Relaxed surfaces of Zn5Ni8Al2CdHg (I4mm)

Miller indices refer to the conventional cell with roughly a = 2.9 Å, c = 50.7 Å. A slab's termination, or an adsorbate's site, needn't be the most stable one. Unless it was free, the lattice is the bulk crystal's, which may come from another functional.

A (001) slab (2 Al, 1 Cd, 1 Hg, 8 Ni and 5 Zn atoms), relaxed in r2SCAN with the first 11 atoms held:
17
Lattice="2.9065 0 0 0 2.9065 0 0 0 37.2204" pbc="T T F"
Ni 1.453 1.453 11.761
Zn 0 0 13.159
Ni 1.453 1.453 14.528
Zn 0 0 15.899
Ni 1.453 1.453 17.273
Zn 0 0 18.644
Ni 1.453 1.453 20.015
Zn 0 0 21.387
Ni 1.453 1.453 22.758
Zn 0 0 24.126
Ni 1.453 1.453 25.523
Hg 0 0 7.168
Ni 1.453 1.453 9.036
Al 0 0 10.382
Al 0 0 26.909
Ni 1.453 1.453 28.249
Cd 0 0 30.038

A (114) slab (12 Al, 6 Cd, 6 Hg, 48 Ni and 30 Zn atoms), relaxed in r2SCAN with the first 46 atoms held:
102
Lattice="4.1104 0 0 2.0552 25.6349 0 0 0 28.1853" pbc="T T F"
Zn 2.055 1.061 11.495
Ni 4.11 14.2 11.547
Ni 4.11 2.414 11.715
Al 2.055 15.498 11.758
Zn 2.055 3.765 11.934
Ni 4.11 16.865 11.98
Ni 4.11 5.143 12.158
Zn 2.055 18.245 12.204
Al 2.055 6.513 12.381
Ni 4.11 19.595 12.424
Ni 4.11 7.808 12.591
Zn 2.055 20.949 12.644
Cd 2.055 9.592 12.881
Ni 4.11 22.305 12.864
Zn 2.055 23.658 13.084
Hg 4.11 12.023 13.276
Ni 4.11 25.012 13.304
Zn 4.11 0.732 13.524
Ni 2.055 13.871 13.576
Ni 2.055 2.085 13.743
Al 4.11 15.169 13.787
Zn 4.11 3.435 13.963
Ni 2.055 16.535 14.009
Ni 2.055 4.814 14.187
Zn 4.11 17.915 14.233
Al 4.11 6.184 14.409
Ni 2.055 19.266 14.452
Ni 2.055 7.479 14.62
Zn 4.11 20.62 14.672
Cd 4.11 9.263 14.91
Ni 2.055 21.976 14.893
Zn 4.11 23.329 15.112
Hg 2.055 11.694 15.304
Ni 2.055 24.683 15.332
Zn 2.055 0.402 15.552
Ni 4.11 13.541 15.605
Ni 4.11 1.755 15.772
Al 2.055 14.839 15.815
Zn 2.055 3.106 15.991
Ni 4.11 16.206 16.037
Ni 4.11 4.484 16.215
Zn 2.055 17.586 16.262
Al 2.055 5.854 16.438
Ni 4.11 18.936 16.481
Ni 4.11 7.149 16.648
Zn 2.055 20.29 16.701
Hg 2.055 13.535 6.889
Ni 4.11 14.945 7.682
Al 2.055 16.3 7.716
Zn 2.055 18.976 8.048
Ni 4.11 17.528 8.078
Ni 4.11 20.246 8.525
Zn 2.055 21.641 8.472
Zn 2.055 24.335 8.906
Hg 4.11 12.56 8.993
Ni 4.11 22.94 8.954
Ni 2.055 0.007 9.366
Zn 4.11 1.408 9.35
Ni 2.055 14.546 9.569
Ni 2.055 2.722 9.797
Zn 4.11 4.094 9.801
Al 4.11 15.856 9.805
Ni 2.055 17.236 9.984
Ni 2.055 5.459 10.233
Zn 4.11 18.588 10.234
Al 4.11 6.821 10.283
Cd 4.11 9.852 10.444
Ni 2.055 19.951 10.374
Ni 2.055 8.058 10.685
Zn 4.11 21.283 10.675
Ni 2.055 22.651 10.802
Hg 2.055 12.243 11.094
Zn 4.11 23.989 11.102
Ni 2.055 25.351 11.243
Cd 2.055 9.04 17.009
Ni 4.11 21.637 16.956
Zn 2.055 22.998 17.093
Ni 4.11 24.337 17.394
Zn 4.11 0.067 17.521
Ni 2.055 13.243 17.48
Ni 2.055 1.401 17.824
Al 4.11 14.504 17.887
Zn 4.11 2.763 17.962
Hg 4.11 11.468 18.018
Ni 2.055 15.873 17.961
Ni 2.055 4.125 18.223
Al 4.11 5.497 18.389
Zn 4.11 17.246 18.394
Ni 2.055 18.62 18.397
Ni 2.055 6.815 18.638
Zn 4.11 19.936 18.843
Ni 2.055 21.341 18.829
Cd 4.11 8.676 19.074
Ni 2.055 24.041 19.242
Zn 4.11 22.647 19.291
Ni 4.11 1.098 19.67
Zn 4.11 25.34 19.726
Zn 2.055 2.373 20.147
Ni 4.11 3.815 20.113
Al 2.055 5.048 20.517
Ni 4.11 6.381 20.513
Cd 2.055 7.854 21.152

A (110) slab (10 Al, 5 Cd, 5 Hg, 40 Ni and 25 Zn atoms), relaxed in r2SCAN:
85
Lattice="4.1104 0 0 -2.0552 25.3032 0 0 0 22.6008" pbc="T T F"
Hg 2.055 14.074 6.797
Cd 0 11.258 6.976
Zn -2.055 25.301 7.047
Zn 0 2.726 7.055
Zn 0 5.449 7.086
Zn 2.055 19.849 7.079
Zn 2.055 22.571 7.054
Al 0 8.2 7.151
Al 2.055 17.099 7.184
Ni 2.055 1.363 7.332
Ni 2.055 4.092 7.343
Ni 2.055 6.864 7.348
Ni 0 18.432 7.34
Ni 0 21.202 7.337
Ni 0 23.934 7.331
Ni 2.055 9.485 7.358
Ni 0 15.786 7.36
Hg 0 13.784 9.103
Ni 0 1.359 9.192
Ni 0 4.087 9.204
Cd 2.055 11.43 9.163
Ni 2.055 21.212 9.202
Ni 2.055 23.939 9.191
Zn 2.055 2.723 9.297
Zn 2.055 5.457 9.294
Ni 0 6.849 9.272
Al 2.055 8.244 9.31
Ni 0 9.58 9.257
Ni 2.055 15.723 9.288
Al 0 17.06 9.304
Ni 2.055 18.457 9.275
Zn 0 19.841 9.289
Zn 0 22.573 9.294
Zn 0 25.3 9.29
Ni 2.055 1.357 11.3
Zn 0 2.716 11.3
Ni 2.055 4.088 11.3
Zn 0 5.432 11.3
Ni 2.055 6.858 11.3
Al 0 8.269 11.3
Ni 2.055 9.618 11.3
Cd 0 11.425 11.3
Hg 2.055 13.834 11.3
Ni 0 15.698 11.3
Al 2.055 17.052 11.3
Ni 0 18.448 11.3
Zn 2.055 19.873 11.3
Ni 0 21.21 11.3
Zn 2.055 22.583 11.3
Ni 0 23.938 11.3
Zn -2.055 25.299 11.3
Zn 2.055 2.723 13.304
Zn 2.055 5.457 13.307
Ni 0 6.849 13.329
Al 2.055 8.244 13.29
Ni 0 9.58 13.343
Ni 2.055 15.723 13.313
Al 0 17.06 13.297
Ni 2.055 18.457 13.325
Zn 0 19.841 13.312
Zn 0 22.573 13.307
Zn 0 25.3 13.31
Ni 0 1.359 13.409
Ni 0 4.087 13.397
Cd 2.055 11.43 13.438
Ni 2.055 21.212 13.398
Ni 2.055 23.939 13.41
Hg 0 13.784 13.497
Ni 2.055 9.485 15.243
Ni 0 15.786 15.241
Ni 2.055 1.363 15.269
Ni 2.055 4.092 15.258
Ni 2.055 6.864 15.252
Ni 0 18.432 15.26
Ni 0 21.202 15.264
Ni 0 23.934 15.27
Al 0 8.2 15.449
Al 2.055 17.099 15.417
Zn 0 2.726 15.546
Zn 0 5.449 15.515
Zn 2.055 19.849 15.522
Zn 2.055 22.571 15.547
Cd 0 11.258 15.625
Zn -2.055 25.301 15.554
Hg 2.055 14.074 15.804

A (114) slab (12 Al, 6 Cd, 6 Hg, 48 Ni and 30 Zn atoms), relaxed in r2SCAN with the first 44 atoms held:
102
Lattice="4.1104 0 0 2.0552 25.6349 0 0 0 27.8852" pbc="T T F"
Ni 4.11 3.073 11.415
Al 2.055 16.157 11.458
Zn 2.055 4.424 11.634
Ni 4.11 17.524 11.68
Ni 4.11 5.802 11.858
Zn 2.055 18.904 11.904
Al 2.055 7.172 12.081
Ni 4.11 20.255 12.124
Ni 4.11 8.467 12.291
Zn 2.055 21.608 12.344
Cd 2.055 10.251 12.581
Ni 4.11 22.964 12.564
Zn 2.055 24.317 12.784
Ni 2.055 0.036 13.004
Hg 4.11 12.682 12.976
Zn 4.11 1.391 13.224
Ni 2.055 14.53 13.276
Ni 2.055 2.744 13.443
Al 4.11 15.828 13.487
Zn 4.11 4.094 13.663
Ni 2.055 17.194 13.709
Ni 2.055 5.473 13.887
Zn 4.11 18.574 13.933
Al 4.11 6.843 14.109
Ni 2.055 19.925 14.152
Ni 2.055 8.138 14.32
Zn 4.11 21.279 14.372
Cd 4.11 9.922 14.609
Ni 2.055 22.635 14.592
Zn 4.11 23.988 14.812
Hg 2.055 12.353 15.004
Ni 2.055 25.342 15.032
Zn 2.055 1.061 15.252
Ni 4.11 14.2 15.304
Ni 4.11 2.414 15.472
Al 2.055 15.498 15.515
Zn 2.055 3.765 15.691
Ni 4.11 16.865 15.737
Ni 4.11 5.143 15.915
Zn 2.055 18.245 15.961
Al 2.055 6.513 16.138
Ni 4.11 19.595 16.181
Ni 4.11 7.808 16.348
Zn 2.055 20.949 16.401
Ni 4.11 15.702 7.439
Al 2.055 16.926 7.41
Ni 4.11 18.218 7.794
Zn 2.055 19.632 7.75
Ni 4.11 20.913 8.225
Zn 2.055 22.303 8.171
Hg 4.11 13.441 8.634
Zn 2.055 25.001 8.612
Ni 4.11 23.604 8.656
Ni 2.055 0.68 9.094
Zn 4.11 2.066 9.054
Ni 2.055 15.198 9.203
Ni 2.055 3.359 9.517
Zn 4.11 4.745 9.505
Al 4.11 16.516 9.538
Ni 2.055 17.892 9.692
Ni 2.055 6.116 9.935
Zn 4.11 19.253 9.938
Al 4.11 7.473 9.981
Ni 2.055 20.612 10.074
Cd 4.11 10.503 10.233
Ni 2.055 8.711 10.381
Zn 4.11 21.943 10.374
Ni 2.055 23.309 10.502
Hg 2.055 12.824 10.682
Zn 4.11 24.645 10.805
Ni 4.11 0.373 10.944
Zn 2.055 1.712 11.248
Ni 4.11 14.797 11.299
Cd 2.055 9.671 16.673
Ni 4.11 22.297 16.657
Zn 2.055 23.658 16.791
Ni 4.11 24.997 17.095
Zn 4.11 0.724 17.222
Ni 2.055 13.924 17.207
Ni 2.055 2.062 17.525
Al 4.11 15.193 17.595
Zn 4.11 3.42 17.662
Ni 2.055 16.545 17.66
Hg 4.11 12.251 17.77
Ni 2.055 4.785 17.929
Al 4.11 6.142 18.096
Zn 4.11 17.916 18.097
Ni 2.055 19.282 18.096
Ni 2.055 7.448 18.345
Zn 4.11 20.601 18.545
Ni 2.055 22.004 18.527
Cd 4.11 9.251 18.748
Ni 2.055 24.696 18.942
Zn 4.11 23.305 18.995
Zn 2.055 0.361 19.426
Ni 4.11 1.752 19.37
Ni 4.11 4.455 19.819
Zn 2.055 3.03 19.85
Hg 2.055 11.328 19.907
Al 2.055 5.713 20.239
Ni 4.11 7.003 20.23
Cd 2.055 8.546 20.877

A (112) slab (10 Al, 5 Cd, 5 Hg, 40 Ni and 25 Zn atoms), relaxed in r2SCAN with the first 31 atoms held:
85
Lattice="4.1104 0 0 0 25.3865 0 0 0 24.4229" pbc="T T F"
Zn 2.055 2.236 10.388
Ni 0 3.603 10.499
Zn 2.055 4.966 10.61
Ni 0 6.358 10.723
Al 2.055 7.742 10.835
Ni 0 9.049 10.941
Cd 2.055 10.851 11.088
Hg 0 13.306 11.287
Ni 2.055 15.171 11.438
Al 0 16.482 11.545
Ni 2.055 17.862 11.657
Zn 0 19.255 11.77
Ni 2.055 20.619 11.881
Zn 0 21.986 11.992
Ni 2.055 23.355 12.103
Zn 0 24.721 12.214
Ni 2.055 0.702 12.325
Zn 0 2.07 12.436
Ni 2.055 3.436 12.547
Zn 0 4.8 12.658
Ni 2.055 6.192 12.771
Al 0 7.575 12.883
Ni 2.055 8.883 12.99
Cd 0 10.684 13.136
Hg 2.055 13.139 13.335
Ni 0 15.005 13.487
Al 2.055 16.315 13.593
Ni 0 17.695 13.705
Zn 2.055 19.089 13.819
Ni 0 20.453 13.929
Zn 2.055 21.82 14.04
Hg 0 14.135 6.841
Al 0 16.946 7.445
Ni 2.055 15.616 7.514
Zn 0 19.65 7.562
Ni 2.055 18.213 7.723
Zn 0 22.343 7.772
Ni 2.055 20.956 7.945
Zn 0 25.061 7.986
Zn 0 2.406 8.218
Ni 2.055 23.677 8.161
Ni 2.055 1.01 8.355
Zn 0 5.116 8.451
Ni 2.055 3.755 8.565
Al 0 7.872 8.714
Ni 2.055 6.518 8.78
Cd 0 10.902 8.813
Hg 2.055 13.231 8.924
Ni 2.055 9.138 9.013
Ni 0 15.31 9.45
Al 2.055 16.659 9.564
Ni 0 18.052 9.638
Zn 2.055 19.434 9.78
Ni 0 20.8 9.802
Zn 2.055 22.156 10.005
Ni 0 23.529 10.01
Ni 0 0.873 10.233
Zn 2.055 24.889 10.217
Ni 0 23.185 14.196
Zn 2.055 24.556 14.213
Ni 0 0.53 14.417
Zn 2.055 1.904 14.427
Ni 0 3.262 14.63
Zn 2.055 4.628 14.656
Ni 0 6.012 14.803
Al 2.055 7.391 14.863
Ni 0 8.724 14.984
Cd 2.055 10.687 15.273
Ni 2.055 14.863 15.391
Ni 2.055 17.519 15.648
Al 0 16.166 15.687
Ni 2.055 20.293 15.864
Hg 0 13.115 15.957
Zn 0 18.928 15.976
Ni 2.055 23.047 16.073
Zn 0 21.646 16.207
Ni 2.055 0.382 16.27
Zn 0 24.385 16.44
Ni 2.055 3.109 16.488
Zn 0 1.722 16.655
Ni 2.055 5.875 16.714
Zn 0 4.437 16.861
Ni 2.055 8.49 16.882
Al 0 7.185 17.013
Cd 0 10.171 17.281

A (1 0 13) slab (10 Al, 5 Cd, 5 Hg, 40 Ni and 25 Zn atoms), relaxed in r2SCAN with the first 29 atoms held:
85
Lattice="2.9065 0 0 -1.4532 31.5779 0 0 0 25.7585" pbc="T T F"
Al 1.453 26.031 10.839
Ni 0 13.961 10.895
Zn 1.453 11.991 11.238
Ni 0 24.049 11.173
Zn 1.453 22.061 11.502
Ni 0 10.022 11.582
Ni 0 20.095 11.848
Zn 1.453 8.056 11.927
Zn 1.453 18.127 12.192
Ni 0 6.066 12.255
Ni 0 16.158 12.536
Al 1.453 4.088 12.592
Cd 1.453 28.53 12.705
Ni 0 26.213 12.788
Zn 1.453 14.19 12.88
Ni 0 2.165 12.969
Hg 0 31.373 13.014
Ni 0 12.222 13.224
Al 1.453 24.292 13.168
Ni 0 22.31 13.502
Zn 1.453 10.252 13.567
Zn 1.453 20.322 13.831
Ni 0 8.283 13.911
Ni 0 18.356 14.177
Zn 1.453 6.317 14.256
Zn 1.453 16.388 14.521
Ni 0 4.328 14.584
Al 1.453 2.349 14.921
Ni 0 14.419 14.865
Zn 1.453 11.059 7.398
Ni 0 23.317 7.442
Zn 1.453 21.358 7.461
Cd 0 0.199 7.62
Hg 1.453 3.137 7.785
Ni 0 9.16 7.809
Al 1.453 7.218 7.914
Ni 0 19.474 8.046
Zn 1.453 17.491 8.108
Ni 0 5.311 8.427
Ni 0 29.593 8.362
Al 1.453 27.671 8.48
Ni 0 15.61 8.72
Zn 1.453 13.632 8.801
Ni 0 25.74 8.868
Zn 1.453 23.795 9.222
Ni 0 11.676 9.269
Ni 0 21.794 9.499
Zn 1.453 9.648 9.679
Zn 1.453 19.832 9.917
Ni 0 7.628 9.951
Ni 0 17.862 10.178
Al 1.453 5.681 10.301
Cd 1.453 30.372 10.407
Hg 1.453 1.532 10.52
Ni 0 27.972 10.47
Zn 1.453 15.915 10.597
Ni 0 3.766 10.702
Ni 0 24.577 15.115
Cd 1.453 26.815 15.079
Zn 1.453 12.464 15.163
Ni 0 0.409 15.285
Hg 0 29.493 15.324
Al 1.453 22.639 15.454
Ni 0 10.516 15.581
Zn 1.453 8.551 15.84
Ni 0 20.687 15.812
Zn 1.453 18.679 16.087
Ni 0 6.595 16.26
Zn 1.453 4.601 16.526
Ni 0 16.659 16.495
Ni 0 2.665 16.888
Ni 0 12.741 17.045
Zn 1.453 14.711 16.966
Al 1.453 0.748 17.281
Ni 0 22.937 17.326
Ni 1.453 30.402 17.348
Cd 1.453 25.161 17.6
Ni 0 8.885 17.716
Zn 1.453 10.865 17.658
Al 1.453 21.066 17.866
Ni 0 19.131 17.962
Hg 0 28.203 18.181
Ni 0 5.041 18.314
Zn 1.453 7 18.303
Zn 1.453 17.241 18.374

A (116) slab (12 Al, 6 Cd, 6 Hg, 48 Ni and 30 Zn atoms), relaxed in r2SCAN with the first 60 atoms held:
102
Lattice="4.1104 0 0 0 26.0436 0 0 0 29.7711" pbc="T T F"
Ni 2.055 3.765 11.53
Ni 2.055 12.842 11.627
Ni 0 21.307 11.574
Al 0 5.113 11.859
Al 0 14.12 11.938
Zn 2.055 22.638 11.898
Ni 2.055 6.388 12.169
Ni 0 23.971 12.223
Ni 2.055 15.465 12.266
Zn 2.055 25.304 12.548
Cd 0 8.144 12.597
Zn 0 16.823 12.597
Ni 0 0.592 12.872
Ni 2.055 18.153 12.921
Zn 2.055 1.922 13.196
Hg 2.055 10.537 13.18
Zn 0 19.485 13.245
Ni 0 3.278 13.527
Ni 0 12.356 13.623
Ni 2.055 20.82 13.571
Al 2.055 4.627 13.856
Al 2.055 13.633 13.935
Zn 0 22.152 13.895
Ni 0 5.902 14.166
Ni 2.055 23.484 14.22
Ni 0 14.978 14.262
Zn 0 24.817 14.545
Cd 2.055 7.658 14.594
Zn 2.055 16.337 14.593
Ni 2.055 0.106 14.869
Ni 0 17.666 14.917
Zn 0 1.435 15.193
Hg 0 10.051 15.177
Zn 2.055 18.999 15.242
Ni 2.055 2.792 15.524
Ni 2.055 11.869 15.62
Ni 0 20.333 15.567
Al 0 4.14 15.852
Al 0 13.147 15.932
Zn 2.055 21.665 15.892
Ni 2.055 5.415 16.163
Ni 0 22.998 16.217
Ni 2.055 14.492 16.259
Zn 2.055 24.331 16.541
Cd 0 7.171 16.591
Zn 0 15.85 16.59
Ni 2.055 17.18 16.914
Ni 0 25.663 16.866
Zn 2.055 0.949 17.19
Hg 2.055 9.564 17.174
Zn 0 18.512 17.239
Ni 0 2.305 17.52
Ni 0 11.382 17.617
Ni 2.055 19.847 17.564
Al 2.055 3.654 17.849
Al 2.055 12.66 17.928
Zn 0 21.178 17.889
Ni 0 4.928 18.16
Ni 2.055 22.511 18.213
Ni 0 14.005 18.256
Hg 0 12.739 6.771
Ni 2.055 14.028 7.751
Al 0 15.328 7.941
Ni 2.055 16.497 8.426
Zn 0 17.928 8.501
Hg 2.055 11.698 9.049
Ni 2.055 19.127 9.088
Zn 0 20.515 9.142
Ni 0 13.381 9.661
Ni 2.055 21.754 9.702
Zn 0 23.151 9.8
Al 2.055 14.668 10.003
Ni 0 15.993 10.298
Ni 2.055 24.436 10.334
Zn 0 25.817 10.448
Zn 2.055 17.332 10.665
Ni 0 18.669 10.909
Ni 2.055 1.055 10.981
Zn 0 2.423 11.088
Hg 0 10.913 11.07
Zn 2.055 19.975 11.31
Zn 0 23.838 18.478
Cd 2.055 6.735 18.639
Zn 2.055 15.35 18.701
Ni 0 16.714 18.804
Ni 2.055 25.144 18.879
Zn 0 0.437 19.122
Zn 2.055 17.998 19.337
Ni 2.055 1.775 19.499
Ni 0 19.381 19.453
Al 0 3.099 19.778
Zn 2.055 20.663 19.987
Ni 2.055 4.381 20.138
Ni 0 22.057 20.086
Zn 2.055 23.297 20.645
Cd 0 6.025 20.674
Ni 0 24.682 20.698
Zn 2.055 25.889 21.283
Ni 0 1.271 21.358
Al 2.055 2.439 21.883
Ni 0 3.736 22.018
Cd 2.055 5.143 22.78

A (116) slab (12 Al, 6 Cd, 6 Hg, 48 Ni and 30 Zn atoms), relaxed in r2SCAN with the first 57 atoms held:
102
Lattice="4.1104 0 0 0 26.0436 0 0 0 29.328" pbc="T T F"
Al 2.055 6.573 11.416
Al 2.055 15.579 11.495
Zn 0 24.098 11.455
Ni 0 7.848 11.726
Ni 0 16.924 11.823
Ni 2.055 25.431 11.78
Zn 0 0.72 12.105
Cd 2.055 9.604 12.154
Zn 2.055 18.283 12.154
Ni 2.055 2.052 12.429
Ni 0 19.612 12.478
Hg 0 11.997 12.737
Zn 0 3.381 12.753
Zn 2.055 20.945 12.802
Ni 2.055 4.738 13.084
Ni 0 22.28 13.128
Ni 2.055 13.815 13.18
Al 0 6.087 13.412
Al 0 15.093 13.492
Zn 2.055 23.611 13.452
Ni 2.055 7.361 13.723
Ni 2.055 16.438 13.819
Ni 0 24.944 13.777
Zn 2.055 0.234 14.102
Cd 0 9.117 14.151
Zn 0 17.796 14.15
Ni 0 1.566 14.426
Ni 2.055 19.126 14.474
Hg 2.055 11.51 14.734
Zn 2.055 2.895 14.75
Zn 0 20.458 14.799
Ni 0 4.252 15.081
Ni 2.055 21.793 15.124
Ni 0 13.329 15.177
Al 2.055 5.6 15.409
Zn 0 23.125 15.449
Al 2.055 14.606 15.488
Ni 0 6.875 15.72
Ni 0 15.951 15.816
Ni 2.055 24.458 15.774
Cd 2.055 8.631 16.148
Zn 2.055 17.31 16.147
Zn 0 25.791 16.098
Ni 2.055 1.079 16.423
Ni 0 18.639 16.471
Zn 0 2.408 16.747
Hg 0 11.024 16.731
Zn 2.055 19.972 16.796
Ni 2.055 3.765 17.077
Ni 0 21.307 17.121
Ni 2.055 12.842 17.174
Al 0 5.113 17.406
Zn 2.055 22.638 17.446
Al 0 14.12 17.485
Ni 2.055 6.388 17.717
Ni 2.055 15.465 17.813
Ni 0 23.971 17.77
Ni 0 15.503 7.416
Al 2.055 16.699 7.492
Ni 0 17.95 7.996
Zn 2.055 19.351 8.064
Hg 0 13.195 8.523
Ni 0 20.579 8.643
Zn 2.055 21.965 8.689
Ni 2.055 14.826 9.168
Ni 0 23.215 9.256
Zn 2.055 24.619 9.348
Al 0 16.114 9.597
Ni 2.055 17.447 9.861
Ni 0 25.9 9.891
Zn 2.055 1.236 10.003
Zn 0 18.788 10.223
Ni 0 2.513 10.543
Ni 2.055 20.128 10.461
Hg 2.055 12.405 10.59
Zn 2.055 3.885 10.66
Zn 0 21.435 10.864
Ni 2.055 22.78 11.097
Ni 0 5.222 11.192
Ni 0 14.27 11.223
Zn 2.055 25.302 18.04
Cd 0 8.183 18.205
Zn 0 16.814 18.257
Ni 0 0.568 18.438
Ni 2.055 18.175 18.362
Zn 2.055 1.911 18.684
Zn 0 19.463 18.895
Hg 2.055 10.669 19.026
Ni 2.055 20.845 19.009
Ni 0 3.249 19.056
Al 2.055 4.592 19.328
Zn 0 22.127 19.545
Ni 2.055 23.522 19.646
Ni 0 5.879 19.686
Cd 2.055 7.652 20.235
Zn 0 24.772 20.2
Ni 2.055 0.118 20.26
Zn 0 1.345 20.836
Ni 2.055 2.781 20.915
Al 0 3.967 21.427
Ni 2.055 5.288 21.531
Cd 0 6.705 22.285

A (118) slab (12 Al, 6 Cd, 6 Hg, 48 Ni and 30 Zn atoms), relaxed in r2SCAN with the first 67 atoms held:
102
Lattice="4.1104 0 0 2.0552 26.6051 0 0 0 30.6323" pbc="T T F"
Ni 2.055 1.374 11.422
Al 2.055 14.933 11.506
Ni 2.055 22.127 11.682
Zn 4.11 2.675 11.845
Ni 4.11 16.25 11.933
Zn 4.11 23.43 12.105
Ni 2.055 4.003 12.276
Zn 2.055 17.579 12.365
Hg 4.11 11.267 12.476
Ni 2.055 24.735 12.529
Al 4.11 5.323 12.705
Ni 4.11 18.881 12.788
Zn 4.11 26.04 12.953
Ni 2.055 6.571 13.111
Ni 2.055 13.047 13.054
Zn 2.055 20.185 13.212
Ni 4.11 0.739 13.377
Al 4.11 14.298 13.46
Ni 4.11 21.492 13.636
Cd 4.11 8.29 13.669
Zn 2.055 2.04 13.8
Ni 2.055 15.615 13.888
Zn 2.055 22.795 14.06
Ni 4.11 3.368 14.231
Zn 4.11 16.944 14.32
Hg 2.055 10.632 14.43
Ni 4.11 24.1 14.484
Al 2.055 4.688 14.66
Ni 2.055 18.246 14.743
Zn 2.055 25.405 14.908
Ni 4.11 12.412 15.008
Ni 4.11 5.936 15.065
Zn 4.11 19.55 15.167
Ni 2.055 0.104 15.331
Al 2.055 13.663 15.415
Cd 2.055 7.655 15.624
Ni 2.055 20.857 15.591
Zn 4.11 1.405 15.754
Ni 4.11 14.98 15.843
Zn 4.11 22.16 16.015
Ni 2.055 2.733 16.186
Zn 2.055 16.309 16.275
Hg 4.11 9.997 16.385
Ni 2.055 23.465 16.438
Al 4.11 4.053 16.615
Ni 4.11 17.611 16.697
Zn 4.11 24.77 16.862
Ni 2.055 5.301 17.02
Ni 2.055 11.777 16.963
Zn 2.055 18.915 17.121
Ni 2.055 26.074 17.286
Al 4.11 13.028 17.369
Ni 4.11 20.222 17.546
Cd 4.11 7.02 17.578
Zn 2.055 0.77 17.709
Ni 2.055 14.345 17.797
Zn 2.055 21.525 17.969
Ni 4.11 2.098 18.14
Zn 4.11 15.674 18.229
Hg 2.055 9.362 18.339
Ni 4.11 22.83 18.393
Al 2.055 3.418 18.569
Ni 2.055 16.976 18.652
Zn 2.055 24.135 18.817
Ni 4.11 4.666 18.975
Zn 4.11 18.28 19.076
Ni 4.11 25.439 19.241
Ni 4.11 15.214 7.416
Al 2.055 16.409 7.575
Ni 4.11 17.597 8.191
Hg 4.11 12.829 8.326
Zn 2.055 18.98 8.364
Ni 4.11 20.146 9.039
Ni 2.055 14.424 9.075
Zn 2.055 21.52 9.196
Al 4.11 15.635 9.647
Ni 4.11 22.716 9.85
Ni 2.055 16.928 10.016
Zn 2.055 24.098 10.052
Hg 2.055 11.993 10.376
Zn 4.11 18.236 10.48
Ni 4.11 25.344 10.676
Ni 2.055 19.55 10.82
Zn 4.11 0.101 10.89
Ni 4.11 13.641 11.141
Zn 4.11 20.82 11.318
Ni 2.055 19.626 19.399
Zn 4.11 0.122 19.605
Cd 2.055 6.439 19.589
Zn 4.11 20.857 20.025
Ni 2.055 1.428 20.072
Ni 2.055 22.224 20.241
Al 4.11 2.725 20.453
Ni 2.055 3.98 20.901
Zn 4.11 23.448 20.87
Ni 2.055 24.828 21.07
Cd 4.11 5.585 21.559
Zn 4.11 25.986 21.714
Ni 4.11 0.792 21.897
Al 2.055 1.922 22.499
Ni 4.11 3.207 22.73
Cd 2.055 4.558 23.587

A (107) slab (8 Al, 4 Cd, 4 Hg, 32 Ni and 20 Zn atoms), relaxed in r2SCAN with the first 26 atoms held:
68
Lattice="2.9065 0 0 -1.4532 27.2715 0 0 0 24.9068" pbc="T T F"
Zn 0 1.835 10.454
Ni 1.453 6.178 10.634
Al 1.453 14.181 10.719
Ni 0 18.574 10.919
Zn 1.453 22.935 11.106
Ni 1.453 0.024 11.292
Al 0 4.419 11.493
Ni 0 12.419 11.577
Zn 1.453 16.763 11.757
Ni 0 21.122 11.943
Zn 1.453 25.481 12.129
Hg 1.453 10.14 12.227
Ni 1.453 2.589 12.323
Ni 0 14.923 12.583
Cd 0 7.313 12.656
Zn 1.453 19.305 12.779
Ni 0 23.666 12.966
Zn 0 0.751 13.151
Ni 1.453 5.094 13.33
Al 1.453 13.097 13.415
Ni 0 17.49 13.615
Zn 1.453 21.851 13.802
Ni 0 26.211 13.989
Al 0 3.334 14.189
Ni 0 11.335 14.273
Zn 1.453 15.678 14.453
Cd 0 8.878 6.863
Ni 0 17.038 7.404
Zn 1.453 21.286 7.505
Ni 0 25.878 7.787
Zn 0 2.729 7.866
Al 1.453 15.215 7.99
Ni 1.453 7.267 8.296
Ni 0 19.549 8.273
Zn 1.453 23.994 8.267
Ni 1.453 1.006 8.633
Al 0 5.458 8.781
Ni 0 13.5 8.937
Hg 1.453 11.286 8.981
Zn 1.453 17.811 9.111
Ni 0 22.236 9.216
Zn 1.453 26.544 9.507
Ni 1.453 3.679 9.602
Ni 0 15.964 9.912
Cd 0 8.624 10.027
Zn 1.453 20.389 10.088
Ni 0 24.701 10.231
Ni 0 20.085 14.676
Zn 1.453 24.395 14.821
Ni 1.453 1.528 14.993
Hg 1.453 8.747 15.05
Ni 0 13.858 15.295
Zn 1.453 18.243 15.4
Cd 0 6.127 15.599
Ni 0 22.546 15.693
Zn 1.453 26.962 15.799
Ni 1.453 3.963 15.975
Al 1.453 12.093 16.098
Ni 0 16.512 16.274
Ni 0 10.298 16.612
Zn 1.453 20.79 16.642
Ni 0 25.225 16.639
Al 0 2.279 16.93
Zn 1.453 14.79 17.042
Ni 0 18.907 17.121
Zn 1.453 23.49 17.407
Ni 1.453 0.453 17.51
Hg 1.453 9.584 18.647
